Relaxed structures: Fm-3m K2SnCl6(110) on Fd-3m Si(110)

1 cell of K2SnCl6(110) on 3 of Si(110), with [1-10] along [1-1-2]; the film is strained by −4.8% and −4.8% in the plane and +4.8% along its normal. The learned potential PET-MAD placed the film on the substrate, for up to three pairs of terminations. DFT then relaxed up to 6 Å on each side of the interface, with the rest of the substrate held and the rest of the film rigid, and the same atoms of each slab alone.

The interface (36 Cl, 6 H, 12 K, 72 Si and 6 Sn atoms), relaxed in r2SCAN+rVV10:
132
Lattice="3.8403 5.431 0 -7.6806 5.431 0 0 0 60.48" pbc="T T F"
H 0.008 2.223 7.294
H -5.749 4.58 7.294
H -1.909 4.58 7.294
H 1.932 4.58 7.294
H -3.832 7.654 7.294
H 0.008 7.654 7.294
Si 0.008 1.355 8.51
Si -5.753 5.451 8.509
Si -1.913 5.451 8.509
Si 1.927 5.451 8.509
Si -3.832 6.786 8.51
Si 0.008 6.786 8.51
Si -3.835 2.723 10.41
Si 0.006 2.723 10.41
Si -5.754 4.077 10.408
Si -1.914 4.077 10.408
Si 1.927 4.077 10.408
Si -3.835 8.154 10.41
Si 0.004 1.359 12.322
Si -5.758 5.435 12.324
Si -1.918 5.435 12.324
Si 1.922 5.435 12.324
Si -3.836 6.79 12.322
Si 0.004 6.79 12.322
Si -3.84 2.716 14.237
Si 0 2.716 14.237
Si -5.76 4.073 14.237
Si -1.92 4.073 14.237
Si 1.92 4.073 14.237
Si -3.84 8.146 14.237
Si 0 1.358 16.157
Si -5.76 5.431 16.157
Si -1.92 5.431 16.157
Si 1.92 5.431 16.157
Si -3.84 6.789 16.157
Si 0 6.789 16.157
Si -3.84 2.716 18.077
Si 0 2.716 18.077
Si -5.76 4.073 18.077
Si -1.92 4.073 18.077
Si 1.92 4.073 18.077
Si -3.84 8.146 18.077
Si 0 1.358 19.997
Si -5.76 5.431 19.997
Si -1.92 5.431 19.997
Si 1.92 5.431 19.997
Si -3.84 6.789 19.997
Si 0 6.789 19.997
Si -3.84 2.716 21.918
Si 0 2.716 21.918
Si -5.76 4.073 21.918
Si -1.92 4.073 21.918
Si 1.92 4.073 21.918
Si -3.84 8.146 21.918
Si 0 1.358 23.838
Si -5.76 5.431 23.838
Si -1.92 5.431 23.838
Si 1.92 5.431 23.838
Si -3.84 6.789 23.838
Si 0 6.789 23.838
Si 1.924 4.062 25.743
Si -3.844 8.135 25.746
Si -3.834 2.73 25.766
Si 0.003 2.711 25.765
Si -1.906 4.084 25.775
Si -1.932 9.499 25.768
Si -0.015 1.355 27.698
Si -5.762 5.439 27.689
Si -1.951 5.421 27.707
Si 1.939 5.425 27.656
Si -3.847 6.794 27.656
Si 0.009 6.751 27.691
Si -3.684 2.998 29.322
Si 2.019 3.912 29.431
Si -0.09 2.901 29.465
Si -2.019 9.302 29.471
Si -3.845 7.866 29.713
Si -1.882 4.4 29.856
Cl 1.839 4.956 31.287
Cl 0.029 2 31.404
Cl -5.831 4.752 31.433
Sn -0.038 8 32.372
K -4.629 7.238 32.774
K -0.43 4.238 33.582
Cl 1.563 6.83 33.935
Cl -1.813 7.167 33.884
Cl -3.601 4.452 33.96
Cl -6.699 6.577 35.016
Cl -4.703 9.375 35.033
K -1.751 9.243 36.559
Cl -0.005 3.945 36.707
Sn -5.673 7.949 36.736
Cl -3.708 6.548 36.775
K 2.015 6.59 37.003
Cl -6.667 6.598 38.502
Cl -4.729 9.335 38.501
Cl -2.804 3.902 38.648
Cl -0.906 6.597 38.647
K 0.098 3.869 40.409
K -3.81 6.636 40.406
Cl 2.029 6.566 40.408
Sn 0.064 7.966 40.404
Cl -1.897 9.37 40.4
Cl -2.809 3.904 42.16
Cl -0.906 6.598 42.162
Cl -6.666 6.597 42.307
Cl -4.724 9.333 42.308
Cl 0.023 3.939 44.06
Cl -3.731 6.566 44.067
K 1.951 6.636 44.066
Sn -5.697 7.966 44.064
K -1.822 9.3 44.068
Cl -6.667 6.598 45.822
Cl -4.729 9.335 45.82
Cl -2.804 3.902 45.968
Cl -0.906 6.597 45.966
Cl 2.038 6.564 47.739
K -3.85 6.659 47.747
Sn 0.061 7.967 47.714
Cl -1.912 9.37 47.725
K 0.132 3.843 47.75
Cl -2.81 3.906 49.475
Cl -0.915 6.598 49.474
Cl -6.638 6.626 49.696
Cl -4.749 9.285 49.685
K 2.067 6.548 51.171
K -1.944 9.385 51.193
Cl -0.01 3.948 51.48
Cl -3.701 6.548 51.507
Sn -5.695 7.964 51.557
Cl -6.71 6.553 53.188
Cl -4.687 9.412 53.162

The strained slab of Fm-3m K2SnCl6(110) alone (36 Cl, 12 K and 6 Sn atoms), relaxed in r2SCAN+rVV10:
54
Lattice="3.8403 5.431 0 -7.6806 5.431 0 0 0 35.84" pbc="T T F"
Cl -2.67 3.639 6.902
Cl -1 6.326 7.279
Cl -1.841 9.399 8.622
Sn 0.104 7.921 8.687
Cl 2.06 6.46 8.932
K 0.043 3.909 9.11
K -3.646 6.587 9.087
Cl -2.752 3.948 10.433
Cl -0.865 6.767 10.672
Cl -6.571 6.547 10.784
Cl -4.578 9.262 10.812
K 1.952 6.651 12.431
Cl 0.09 3.906 12.47
Cl -3.665 6.5 12.589
Sn -5.621 7.92 12.553
K -1.724 9.254 12.569
Cl -6.612 6.565 14.304
Cl -4.675 9.302 14.302
Cl -2.749 3.868 14.45
Cl -0.851 6.563 14.449
K 0.152 3.836 16.21
Cl 2.084 6.533 16.209
K -3.755 6.603 16.208
Sn 0.118 7.933 16.206
Cl -1.843 9.336 16.201
Cl -2.755 3.871 17.962
Cl -0.852 6.565 17.963
Cl -6.612 6.563 18.108
Cl -4.669 9.299 18.109
Cl 0.077 3.905 19.861
Cl -3.677 6.533 19.869
K 2.005 6.603 19.867
Sn -5.642 7.933 19.866
K -1.768 9.267 19.87
Cl -6.612 6.565 21.623
Cl -4.675 9.302 21.622
Cl -2.749 3.868 21.769
Cl -0.851 6.563 21.768
Cl 2.093 6.53 23.541
K -3.795 6.626 23.549
Sn 0.116 7.933 23.516
Cl -1.858 9.337 23.527
K 0.187 3.81 23.551
Cl -2.755 3.873 25.277
Cl -0.86 6.564 25.276
Cl -6.583 6.592 25.497
Cl -4.694 9.251 25.486
K 2.122 6.514 26.972
K -1.889 9.352 26.995
Cl 0.044 3.914 27.282
Cl -3.647 6.515 27.308
Sn -5.641 7.93 27.358
Cl -6.655 6.52 28.99
Cl -4.633 9.378 28.963
